Relaxed crystal structures

Zr16H (P3m1), no spin, relaxed in r2SCAN:
{"group": "P3m1", "cell": {"a": 6.505, "c": 10.362}, "sites": [["Zr", "1a", 0, 0, 0], ["Zr", "3d", 0.4988, 0.5012, 0.0069], ["Zr", "1c", "2/3", "1/3", 0.2587], ["Zr", "3d", 0.1681, 0.8319, 0.2613], ["Zr", "1a", 0, 0, 0.5102], ["Zr", "3d", 0.5006, 0.4994, 0.5083], ["Zr", "1c", "2/3", "1/3", 0.759], ["Zr", "3d", 0.1677, 0.8323, 0.7576], ["H", "1a", 0, 0, 0.1954]]}

Zr5Al3C (P63/mcm), relaxed in PBEsol:
{"group": "P6_3/mcm", "cell": {"a": 8.27, "c": 5.52}, "sites": [["Zr", "4d", "1/3", "2/3", 0], ["Zr", "6g", 0.2236, 0, 0.25], ["Al", "6g", 0.6006, 0, 0.25], ["C", "2b", 0, 0, 0]]}
